Relaxed surfaces of RbSnBr3 (Pnma)

Miller indices refer to the conventional cell with roughly a = 8.2 Å, b = 11.3 Å, c = 7.7 Å. A slab's termination, or an adsorbate's site, needn't be the most stable one. Unless it was free, the lattice is the bulk crystal's, which may come from another functional.

A (100) slab (24 Br, 8 Rb and 8 Sn atoms), relaxed in r2SCAN+rVV10:
40
Lattice="7.6269 0 0 0 11.2353 0 0 0 31.4373" pbc="T T F"
Br 6.408 5.88 8.02
Br 6.408 10.973 8.02
Br 3.275 8.426 8.87
Rb 0.151 2.809 9.043
Sn 4.01 5.676 9.193
Sn 4.01 11.177 9.193
Br 4.551 2.809 9.785
Rb 7.557 8.426 10.037
Br 1.357 0.498 11.237
Br 1.357 5.12 11.237
Br 5.043 6.253 11.631
Br 5.043 10.599 11.631
Rb 3.487 2.809 12.942
Br 0.785 8.426 13.378
Sn 7.582 0.007 13.534
Sn 7.582 5.61 13.534
Br 6.826 2.809 13.806
Rb 4.067 8.426 14.287
Br 2.19 0.489 15.094
Br 2.19 5.129 15.094
Br 6.004 6.106 16.344
Br 6.004 10.747 16.344
Rb 0.254 2.809 17.15
Br 3.012 8.426 17.631
Sn 3.768 5.625 17.903
Sn 3.768 11.228 17.903
Br 4.599 2.809 18.059
Rb 7.3 8.426 18.496
Br 1.23 0.636 19.806
Br 1.23 4.982 19.806
Br 5.17 6.115 20.201
Br 5.17 10.738 20.201
Rb 3.744 2.809 21.4
Br 0.738 8.426 21.653
Sn 0.197 0.058 22.244
Sn 0.197 5.56 22.244
Rb 3.965 8.426 22.395
Br 7.088 2.809 22.567
Br 2.595 0.262 23.417
Br 2.595 5.356 23.417

A (001) slab (24 Br, 8 Rb and 8 Sn atoms), relaxed in r2SCAN+rVV10:
40
Lattice="8.2357 0 0 0 11.2353 0 0 0 30.1458" pbc="T T F"
Br 5.506 5.933 7.96
Br 5.506 10.92 7.96
Br 8.074 2.809 8.564
Sn 7.955 5.668 9.023
Sn 7.955 11.185 9.023
Rb 3.539 8.426 9.345
Rb 4.756 2.809 9.429
Br 0.038 8.426 10.052
Br 2.575 0.492 10.795
Br 2.575 5.126 10.795
Br 6.842 0.48 11.44
Br 6.842 5.137 11.44
Br 4.356 8.426 12.566
Rb 0.715 2.809 12.794
Sn 4.089 0.05 13.068
Sn 4.089 5.567 13.068
Rb 7.688 8.426 13.422
Br 3.903 2.809 14.012
Br 1.792 6.114 14.514
Br 1.792 10.738 14.514
Br 5.91 6.114 15.632
Br 5.91 10.738 15.632
Br 8.021 2.809 16.134
Rb 3.57 8.426 16.723
Sn 8.207 0.05 17.078
Sn 8.207 5.567 17.078
Rb 4.833 2.809 17.352
Br 0.239 8.426 17.58
Br 2.725 0.48 18.706
Br 2.725 5.137 18.706
Br 6.692 0.492 19.351
Br 6.692 5.126 19.351
Br 4.156 8.426 20.093
Rb 0.638 2.809 20.716
Rb 7.657 8.426 20.801
Sn 3.837 5.668 21.122
Sn 3.837 11.185 21.122
Br 3.957 2.809 21.582
Br 1.388 5.933 22.185
Br 1.388 10.92 22.185

A (121) slab (36 Br, 12 Rb and 12 Sn atoms), relaxed in r2SCAN+rVV10:
60
Lattice="11.2248 0 0 -0.8604 15.8584 0 0 0 27.1531" pbc="T T F"
Br 8.025 4.677 8.139
Br 8.492 12.637 8.168
Br 2.365 7.235 8.291
Br 2.407 14.731 8.343
Br 5.553 10.091 8.73
Sn 8.19 10.236 9.342
Sn 3.173 1.348 9.377
Sn 8.77 2.386 9.408
Sn 2.609 9.671 9.476
Rb 10.553 6.455 9.564
Br 0.103 3.139 9.666
Rb 5.354 6.193 9.651
Rb 5.6 13.72 9.85
Br 5.764 1.235 10.028
Rb -0.119 13.385 10.275
Br -0.017 9.769 10.455
Br 8.718 15.663 11.308
Br 3.34 4.098 11.395
Br 7.814 7.732 11.399
Br 2.981 12.08 11.409
Br 7.741 11.561 11.735
Br 2.463 0.313 11.831
Br 3.508 8.375 11.776
Br 8.189 3.557 11.861
Br 0.212 6.199 12.832
Rb 0.06 2.477 13.126
Rb 5.294 2.205 13.386
Br 5.396 14.755 13.36
Sn 3.021 5.985 13.577
Sn 8.634 5.985 13.577
Sn 2.591 13.915 13.577
Sn 8.204 13.915 13.577
Rb 0.748 9.765 13.767
Br -0.214 13.074 13.793
Rb 5.982 9.493 14.027
Br 5.83 5.772 14.321
Br 9.078 8.414 15.292
Br 3.579 11.657 15.322
Br 9.526 0.41 15.418
Br 2.535 3.596 15.377
Br 2.201 15.749 15.744
Br 9.454 4.239 15.754
Br 2.703 7.872 15.758
Br 7.689 12.166 15.845
Br 6.059 2.202 16.698
Rb 5.302 14.445 16.878
Br 0.279 10.735 17.125
Rb -0.418 14.109 17.303
Rb 0.688 5.778 17.502
Br 5.939 8.832 17.487
Rb 6.714 5.515 17.589
Sn 3.434 2.3 17.678
Sn 8.497 9.585 17.745
Sn 9.077 1.735 17.811
Sn 2.87 10.623 17.776
Br 0.49 1.88 18.423
Br 2.775 13.098 18.81
Br 3.678 4.736 18.862
Br 9.243 7.293 19.014
Br 7.915 15.192 18.985

A (101) slab (24 Br, 8 Rb and 8 Sn atoms), relaxed in r2SCAN+rVV10 with the first 8 atoms held:
40
Lattice="11.2353 0 0 0 11.2248 0 0 0 27.1966" pbc="T T F"
Rb 8.426 5.099 12.966
Rb 8.426 11.022 13.3
Br 0.567 6.873 13.546
Br 5.051 6.873 13.546
Br 6.185 2.631 13.651
Br 10.668 2.631 13.651
Rb 2.809 9.707 13.896
Rb 2.809 4.405 14.231
Br 0.633 1.815 7.853
Br 4.985 1.815 7.853
Rb 2.809 4.44 8.466
Rb 2.809 10.817 9.162
Br 8.426 1.231 10.034
Br 6.215 4.81 10.065
Br 10.637 4.81 10.065
Br 2.809 7.464 10.115
Sn 5.733 2.126 10.437
Sn 11.12 2.126 10.437
Sn 5.633 7.683 11.011
Sn 11.22 7.683 11.011
Br 2.809 2.59 11.229
Br 0.438 10.357 11.615
Br 5.18 10.357 11.615
Br 8.426 8.131 11.736
Br 2.809 1.373 15.46
Br 6.055 10.372 15.582
Br 10.798 10.372 15.582
Br 8.426 6.914 15.967
Sn 0.015 1.821 16.186
Sn 5.602 1.821 16.186
Sn 0.115 7.378 16.76
Sn 5.503 7.378 16.76
Br 8.426 2.041 17.081
Br 0.598 4.694 17.132
Br 5.02 4.694 17.132
Br 2.809 8.273 17.163
Rb 8.426 9.912 18.034
Rb 8.426 5.064 18.73
Br 6.25 7.689 19.344
Br 10.603 7.689 19.344

A (111) slab (36 Br, 12 Rb and 12 Sn atoms), relaxed in r2SCAN+rVV10 with the first 23 atoms held:
60
Lattice="11.2248 0 0 5.1822 12.5517 0 0 0 30.4416" pbc="T T F"
Br 4.352 5.598 12.317
Br 11.87 10.529 12.474
Br 4.548 1.507 12.959
Rb 12.742 7.449 13.63
Br 12.3 3.619 13.748
Rb 6.82 7.3 13.93
Br 9.094 0.994 13.989
Br 4.352 9.612 14.316
Sn 3.882 3.82 14.616
Sn 9.494 3.82 14.616
Br 8.594 10.58 14.916
Br 9.894 6.646 15.242
Rb 0.943 0.34 15.302
Br 6.688 4.021 15.484
Rb 6.246 0.191 15.602
Br 3.215 6.133 16.273
Br 12.3 9.662 16.758
Br 3.412 2.042 16.914
Sn 3.882 8.848 17.12
Sn 9.494 8.848 17.12
Br 10.394 3.104 17.326
Br 6.688 8.034 17.483
Br 15.773 11.564 17.968
Br 8.99 3.561 8.082
Br 6.263 6.31 8.628
Rb 6.45 9.931 9
Br 9.45 11.872 9.197
Sn 8.863 5.951 9.269
Rb 11.676 9.376 9.36
Br 3.01 3.107 9.524
Br 13.931 12.514 9.548
Sn 3.304 5.756 9.767
Rb 6.268 2.282 10.046
Br 14.844 8.876 10.443
Br 11.915 6.088 10.616
Rb 11.05 2.585 10.684
Br 8.59 8.594 11.21
Br 8.319 4.711 11.631
Br 6.255 12.119 11.629
Sn 14.585 11.277 11.95
Sn 9.027 11.349 11.964
Rb 7.702 4.902 18.672
Br 9.044 11.24 18.65
Br 7.023 1 18.889
Rb 13.02 4.494 18.939
Br 10.592 7.055 19.607
Sn 9.942 1.114 19.867
Sn 4.357 1.119 19.974
Br 3.561 8.011 20.148
Rb 12.137 10.329 20.245
Br 4.875 4.343 20.517
Br 1.417 1.361 20.598
Rb 6.462 10.458 20.716
Br 9.31 3.837 21.52
Br 7.139 7.242 21.487
Br 14.731 11.837 21.81
Sn 4.605 6.448 22.106
Br 9.942 12.148 22.136
Sn 10.278 6.2 22.203
Br 12.781 5.271 22.305

A (201) slab (36 Br, 12 Rb and 12 Sn atoms), relaxed in r2SCAN+rVV10 with the first 24 atoms held:
60
Lattice="11.2353 0 0 0 17.3351 0 0 0 26.7704" pbc="T T F"
Br 8.426 3.978 11.361
Sn 0 4.755 11.573
Sn 5.618 4.755 11.573
Br 2.809 5.531 11.786
Rb 2.809 12.897 12.067
Rb 8.426 8.235 12.675
Br 0.567 10.101 12.651
Br 5.051 10.101 12.651
Br 2.809 16.174 12.853
Br 0.567 2.32 13.13
Br 5.051 2.32 13.13
Sn 0 16.778 13.385
Sn 5.618 16.778 13.385
Br 6.185 13.9 13.641
Br 10.668 13.9 13.641
Br 8.426 0.047 13.918
Br 6.185 6.12 14.119
Br 10.668 6.12 14.119
Rb 2.809 7.986 14.096
Rb 8.426 3.324 14.703
Br 8.426 10.689 14.984
Sn 0 11.466 15.197
Sn 5.618 11.466 15.197
Br 2.809 12.243 15.41
Sn 5.157 15.357 8.013
Rb 2.687 6.168 8.594
Br 2.706 15.926 8.565
Br 0.53 3.478 9.05
Rb 8.783 1.756 9.054
Br 5.105 3.55 9.078
Br 2.877 9.525 9.423
Br 5.321 13.273 9.675
Br 0.317 12.965 9.802
Sn 5.527 9.982 9.927
Sn 11.092 10.328 9.947
Br 6.259 16.941 9.898
Br 6.148 7.329 9.999
Br 10.704 7.153 10.161
Rb 2.815 1.406 10.532
Br 8.465 10.876 10.706
Br 10.761 16.785 10.719
Rb 8.477 14.227 11.069
Rb 2.859 1.994 15.702
Br 2.847 5.344 16.064
Br 5.143 16.771 16.051
Rb 8.433 14.815 16.238
Br 5.087 9.068 16.61
Sn 5.475 5.893 16.823
Sn 11.144 6.239 16.843
Br 0.531 8.892 16.771
Br 0.641 16.615 16.872
Br 5.934 3.255 16.969
Br 10.939 2.948 17.096
Br 8.495 6.696 17.347
Br 6.148 12.743 17.72
Br 10.723 12.671 17.692
Rb 3.165 14.464 17.716
Br 8.324 0.295 18.206
Rb 8.304 10.053 18.176
Sn 10.775 0.864 18.758

A (111) slab (36 Br, 12 Rb and 12 Sn atoms), relaxed in r2SCAN+rVV10 with the first 28 atoms held:
60
Lattice="11.2248 0 0 5.1822 12.5517 0 0 0 31.5686" pbc="T T F"
Rb 5.385 5.181 12.288
Br 13.58 11.122 12.959
Br 6.257 2.1 13.444
Br 13.776 7.031 13.601
Sn 3.451 1.286 13.807
Sn 9.064 1.286 13.807
Br 9.534 8.093 14.012
Br 0.646 0.472 14.169
Br 9.73 4.002 14.654
Rb 6.7 9.944 15.325
Br 6.257 6.113 15.443
Rb 12.002 9.794 15.625
Br 3.052 3.489 15.684
Br 9.534 12.106 16.011
Sn 3.451 6.315 16.311
Sn 9.064 6.315 16.311
Br 8.594 0.523 16.611
Br 3.851 9.141 16.938
Rb 6.125 2.835 16.997
Br 11.87 6.516 17.179
Rb 11.428 2.686 17.297
Br 8.398 8.627 17.968
Br 6.257 12.157 18.453
Br 8.594 4.536 18.61
Sn 9.064 11.343 18.816
Sn 14.676 11.343 18.816
Br 4.352 5.598 19.021
Br 11.87 10.529 19.178
Br 3.21 0.327 8.509
Br 11.382 4.497 8.546
Sn 3.264 3.003 8.774
Sn 8.861 3.802 8.785
Br 14.627 10.532 8.918
Br 5.802 2.907 9.647
Br 3.439 6.263 9.691
Rb 11.774 12.162 10.159
Br 11.514 8.608 10.403
Br 9.418 1.979 10.736
Br 8.347 5.688 10.68
Rb 5.835 12.101 10.709
Sn 14.277 8.697 10.94
Br 2.404 2.765 11.395
Sn 8.719 8.728 11.414
Rb 11.522 5.368 11.861
Br 6.042 8.815 12.203
Br 9.012 11.399 12.158
Br 4.254 1.825 19.763
Rb 12.922 7.412 20.247
Br 12.106 3.729 20.415
Br 9.066 1.074 20.597
Rb 6.682 7.567 20.663
Sn 9.487 4.139 21.231
Br 4.116 9.797 21.165
Br 8.593 10.557 21.484
Sn 3.86 3.819 21.599
Br 9.87 6.793 21.592
Rb 0.973 0.309 21.773
Rb 6.143 0.146 22.048
Br 6.512 4.081 22.176
Br 3.514 1.866 23.489

A (121) slab (36 Br, 12 Rb and 12 Sn atoms), relaxed in r2SCAN+rVV10 with the first 20 atoms held:
60
Lattice="11.2248 0 0 -0.8604 15.8584 0 0 0 28.4343" pbc="T T F"
Br 4.352 0.5 12.598
Br 8.398 3.707 12.555
Br 2.551 8.355 12.672
Br 8.234 11.462 12.73
Br 0.215 14.028 13.33
Rb 0.083 10.427 13.769
Rb 5.385 10.191 14.006
Br 6.257 6.903 14.131
Sn 3.451 6.016 14.217
Sn 9.064 6.016 14.217
Sn 3.021 13.945 14.217
Sn 8.634 13.945 14.217
Br 0.646 5.129 14.304
Rb 1.517 1.841 14.428
Rb 6.82 1.605 14.665
Br 5.828 13.862 15.104
Br 9.894 0.57 15.704
Br 4.352 3.677 15.762
Br 2.551 11.532 15.836
Br 9.73 8.325 15.879
Br 9.151 0.237 7.835
Br 9.26 4.501 8.478
Br 7.702 12.216 8.83
Br 2.23 15.017 9.156
Br 6.192 2.257 9.379
Rb 5.555 14.651 9.534
Sn 8.916 2.098 9.797
Rb 10.239 14.278 10.004
Sn 3.306 1.638 10.222
Sn 8.422 10.079 10.297
Sn 2.884 9.996 10.446
Br 0.354 11.014 10.425
Rb 6.675 5.676 10.539
Br 5.86 9.064 10.671
Rb 0.309 5.042 10.917
Br 0.716 1.609 11.184
Br 3.641 4.479 11.754
Br 9.603 7.638 11.831
Br 3.73 12.19 11.818
Br 7.647 15.527 12.01
Br 9.62 12.364 16.424
Br 8.525 4.394 16.603
Br 2.313 15.701 16.616
Br 3.262 7.553 16.68
Br 6.187 10.423 17.25
Rb 6.594 6.99 17.517
Br 1.043 2.968 17.763
Rb 0.228 6.356 17.895
Br 6.549 1.018 18.009
Sn 4.019 2.036 17.988
Sn 9.705 1.953 18.137
Sn 3.597 10.395 18.213
Rb 7.028 13.613 18.43
Sn 9.212 9.934 18.638
Rb 0.487 13.24 18.9
Br 0.711 9.775 19.055
Br 3.813 12.874 19.279
Br 9.565 15.675 19.604
Br 8.868 7.532 19.956
Br 8.977 11.795 20.599

A (010) slab (24 Br, 8 Rb and 8 Sn atoms), relaxed in r2SCAN+rVV10 with the first 26 atoms held:
40
Lattice="7.6269 0 0 0 8.2357 0 0 0 38.3706" pbc="T T F"
Br 5.216 2.526 13.001
Br 6.224 6.644 13.001
Sn 3.813 0 13.568
Sn 0 4.118 13.568
Br 1.403 1.592 14.135
Br 2.411 5.71 14.135
Br 4.598 0.182 16.376
Rb 3.585 3.433 16.376
Br 6.842 4.3 16.376
Rb 0.228 7.551 16.376
Br 1.403 1.592 18.618
Br 2.411 5.71 18.618
Sn 3.813 0 19.185
Sn 0 4.118 19.185
Br 5.216 2.526 19.752
Br 6.224 6.644 19.752
Rb 7.399 0.685 21.994
Br 0.784 3.936 21.994
Rb 4.041 4.802 21.994
Br 3.029 8.054 21.994
Br 5.216 2.526 24.236
Br 6.224 6.644 24.236
Sn 3.813 0 24.803
Sn 0 4.118 24.803
Br 1.403 1.592 25.37
Br 2.411 5.71 25.37
Sn 7.51 4.268 8.011
Br 5.504 2.66 8.55
Br 6.21 6.481 8.549
Br 0.854 3.973 10.545
Rb 7.397 0.653 10.809
Rb 4.12 4.908 10.837
Br 3.134 8.15 10.831
Br 6.948 4.204 27.54
Rb 0.306 7.445 27.534
Rb 3.583 3.465 27.562
Br 4.668 0.145 27.826
Br 1.691 1.458 29.821
Br 2.397 5.873 29.821
Sn 3.696 8.086 30.36

A (100) slab (36 Br, 12 Rb and 12 Sn atoms), relaxed in r2SCAN+rVV10 with the first 24 atoms held:
60
Lattice="7.6269 0 0 0 11.2353 0 0 0 39.673" pbc="T T F"
Br 2.411 0.567 15.252
Br 2.411 5.051 15.252
Br 6.224 6.185 16.186
Br 6.224 10.668 16.186
Rb 0.228 2.809 17.093
Br 3.029 8.426 17.596
Sn 3.813 0 17.778
Sn 3.813 5.618 17.778
Br 4.598 2.809 17.959
Rb 7.399 8.426 18.462
Br 1.403 0.567 19.369
Br 1.403 5.051 19.369
Br 5.216 6.185 20.304
Br 5.216 10.668 20.304
Rb 3.585 2.809 21.211
Br 0.784 8.426 21.714
Sn 0 0 21.895
Sn 0 5.618 21.895
Br 6.842 2.809 22.077
Rb 4.041 8.426 22.58
Br 2.411 0.567 23.487
Br 2.411 5.051 23.487
Br 6.224 6.185 24.421
Br 6.224 10.668 24.421
Br 6.767 5.851 8.095
Br 6.767 11.001 8.095
Br 3.651 8.426 8.916
Rb 0.486 2.809 9.224
Sn 4.357 5.67 9.246
Sn 4.357 11.183 9.246
Br 4.855 2.809 9.878
Rb 0.303 8.426 10.08
Br 1.737 0.431 11.304
Br 1.737 5.186 11.304
Br 5.391 6.274 11.696
Br 5.391 10.579 11.696
Rb 3.724 2.809 13.02
Br 1.007 8.426 13.469
Sn 0.179 5.631 13.572
Sn 0.179 11.222 13.572
Br 7.072 2.809 13.695
Rb 4.282 8.426 14.295
Rb 0.469 2.809 25.378
Br 3.259 8.426 25.978
Sn 3.992 0.013 26.101
Sn 3.992 5.605 26.101
Br 4.82 2.809 26.204
Rb 7.537 8.426 26.653
Br 1.578 0.657 27.977
Br 1.578 4.961 27.977
Br 5.55 6.049 28.369
Br 5.55 10.804 28.369
Rb 4.116 2.809 29.593
Br 1.041 8.426 29.795
Sn 0.544 0.052 30.427
Sn 0.544 5.565 30.427
Rb 4.299 8.426 30.449
Br 7.464 2.809 30.757
Br 2.954 0.234 31.578
Br 2.954 5.384 31.578

A (001) slab (36 Br, 12 Rb and 12 Sn atoms), relaxed in r2SCAN+rVV10 with the first 24 atoms held:
60
Lattice="8.2357 0 0 0 11.2353 0 0 0 37.7727" pbc="T T F"
Br 1.592 6.185 14.569
Br 1.592 10.668 14.569
Br 5.71 6.185 15.577
Br 5.71 10.668 15.577
Br 8.054 2.809 16.195
Rb 3.433 8.426 16.752
Sn 0 0 16.98
Sn 0 5.618 16.98
Rb 4.802 2.809 17.208
Br 0.182 8.426 17.764
Br 2.526 0.567 18.382
Br 2.526 5.051 18.382
Br 6.644 0.567 19.39
Br 6.644 5.051 19.39
Br 4.3 8.426 20.009
Rb 0.685 2.809 20.565
Sn 4.118 0 20.793
Sn 4.118 5.618 20.793
Rb 7.551 8.426 21.021
Br 3.936 2.809 21.578
Br 1.592 6.185 22.196
Br 1.592 10.668 22.196
Br 5.71 6.185 23.204
Br 5.71 10.668 23.204
Br 5.275 5.909 8.019
Br 5.275 10.944 8.019
Br 7.844 2.809 8.648
Sn 7.733 5.665 9.066
Sn 7.733 11.188 9.066
Rb 3.275 8.426 9.312
Rb 4.51 2.809 9.535
Br 8.034 8.426 10.05
Br 2.342 0.448 10.834
Br 2.342 5.169 10.834
Br 6.634 0.471 11.509
Br 6.634 5.147 11.509
Br 4.166 8.426 12.498
Rb 0.551 2.809 12.793
Sn 3.956 0.017 13.104
Sn 3.956 5.601 13.104
Rb 7.469 8.426 13.403
Br 3.769 2.809 13.946
Br 7.887 2.809 23.826
Rb 3.351 8.426 24.37
Sn 8.074 0.017 24.669
Sn 8.074 5.601 24.669
Rb 4.669 2.809 24.979
Br 0.048 8.426 25.275
Br 2.516 0.471 26.263
Br 2.516 5.147 26.263
Br 6.46 0.448 26.939
Br 6.46 5.169 26.939
Br 3.916 8.426 27.723
Rb 0.392 2.809 28.238
Rb 7.393 8.426 28.461
Sn 3.615 5.665 28.707
Sn 3.615 11.188 28.707
Br 3.726 2.809 29.125
Br 1.157 5.909 29.754
Br 1.157 10.944 29.754
